Relaxed structures: Zn0.3125Cd0.6875Se/Cd0.375Mg0.625S0.4375Se0.5625 on InP(001)

Each layer is strained to the substrate's lattice, and an alloy is one quasirandom cell.

Bulk Cd0.375Mg0.625S0.4375Se0.5625, strained in its (001) plane (6 Cd, 10 Mg, 7 S and 9 Se atoms), relaxed in r2SCAN+rVV10:
32
Lattice="8.3226 0 0 0 8.3226 0 0 0 11.7304" pbc="T T T"
Cd 0.03 0.059 0.609
Mg 4.154 0.064 0.592
Mg 4.219 4.076 0.695
Mg 8.264 4.093 0.698
Se 6.196 0.027 2.12
Se 2.075 4.126 2.138
S 6.244 4.119 2.068
Se 2.146 0.04 2.192
Mg 2.086 6.23 3.601
Cd 6.211 6.16 3.588
Mg 2.023 2.1 3.71
Cd 6.277 2.148 3.681
S 0.037 2.105 5.135
Se 0.03 6.221 5.126
Se 4.117 2.163 5.184
Se 4.108 6.155 5.183
Cd 8.281 0.058 6.64
Cd 4.204 0.003 6.674
Cd 0.015 4.107 6.713
Mg 4.163 4.149 6.777
S 6.205 4.127 8.134
Se 2.068 0.048 8.227
S 6.255 0.032 8.185
S 2.133 4.138 8.154
Mg 6.234 6.233 9.422
Mg 6.238 2.09 9.541
Mg 2.084 6.168 9.515
Mg 2.092 2.191 9.642
S 8.302 2.172 10.904
Se 8.296 6.159 10.921
S 4.189 2.104 10.951
Se 4.186 6.206 10.969

A superlattice of the two layers (24 Cd, 15 Mg, 9 S, 39 Se and 9 Zn atoms), relaxed in r2SCAN:
96
Lattice="8.3226 0 0 0 8.3226 0 0 0 35.8399" pbc="T T T"
Zn 4.192 0.026 0.714
Zn 8.293 0.072 0.679
Zn 8.297 4.08 0.692
Cd 4.187 4.161 0.75
Se 2.072 0.009 1.996
Se 6.251 0.101 2.111
Se 1.952 4.157 2.117
Se 6.365 4.056 2.217
Zn 6.266 2.052 3.643
Cd 2.047 6.283 3.646
Cd 2.071 2.045 3.664
Cd 6.27 6.27 3.677
Se 4.276 2.077 5.109
Se 8.216 2.059 5.144
Se 4.138 6.238 5.245
Se 0.018 6.235 5.303
Cd 0.014 0.042 6.826
Cd 4.137 0.044 6.803
Cd 0.018 4.091 6.832
Cd 4.141 4.11 6.811
Se 6.238 0.002 8.376
Se 6.237 4.155 8.406
Se 2.071 0.112 8.467
Se 2.084 4.03 8.498
Zn 2.056 2.052 9.98
Cd 6.275 2.062 9.995
Cd 2.053 6.247 9.97
Cd 6.277 6.257 9.98
Se 4.055 1.962 11.409
Se 0.112 2.076 11.516
Se 4.172 6.354 11.54
Se 8.317 6.238 11.644
Zn 0.019 0.034 12.938
Zn 4.168 0.04 12.933
Zn 0.005 4.12 12.934
Cd 4.179 4.114 12.915
Se 2.096 0.007 14.278
Se 6.251 0.126 14.307
Se 1.986 4.16 14.348
Se 6.354 4.038 14.401
Cd 6.248 6.271 15.83
Cd 2.087 2.067 15.921
Zn 6.269 2.055 15.86
Cd 2.087 6.262 15.907
Se 4.3 2.087 17.368
Se 8.21 2.121 17.374
Se 4.187 6.232 17.493
Se 8.307 6.191 17.473
Mg 4.166 0.034 18.896
Mg 4.227 4.124 18.946
Cd 0.011 0.023 18.96
Mg 8.261 4.133 18.965
S 6.242 4.141 20.341
Se 2.081 4.128 20.4
Se 2.159 0.033 20.497
Se 6.175 0.016 20.453
Cd 6.211 6.149 21.908
Mg 2.098 6.215 21.904
Mg 2.025 2.11 21.99
Cd 6.274 2.17 21.962
S 0.038 2.112 23.419
Se 0.042 6.223 23.427
Se 4.112 2.169 23.468
Se 4.104 6.157 23.492
Cd 8.273 0.068 24.941
Cd 4.203 0.016 24.973
Cd 0.012 4.106 25.014
Mg 4.162 4.144 25.061
S 2.142 4.129 26.441
S 6.191 4.132 26.429
Se 2.066 0.042 26.526
S 6.247 0.042 26.5
Mg 6.219 6.229 27.727
Mg 2.102 6.152 27.8
Mg 6.218 2.112 27.856
Mg 2.097 2.187 27.926
S 8.304 2.196 29.176
Se 8.303 6.13 29.185
S 4.17 2.124 29.266
Se 4.177 6.211 29.282
Cd 0.037 0.053 30.557
Mg 4.123 0.079 30.627
Mg 8.267 4.092 30.728
Mg 4.204 4.091 30.754
Se 6.216 0.038 32.072
S 6.251 4.125 32.105
Se 2.099 0.031 32.2
Se 2.056 4.137 32.208
Cd 6.264 6.205 33.582
Mg 1.975 2.077 33.733
Cd 6.323 2.118 33.682
Mg 2.039 6.252 33.665
Se 4.121 1.99 35.111
Se 4.136 6.352 35.13
S 0.025 2.086 35.233
Se 0.002 6.23 35.24
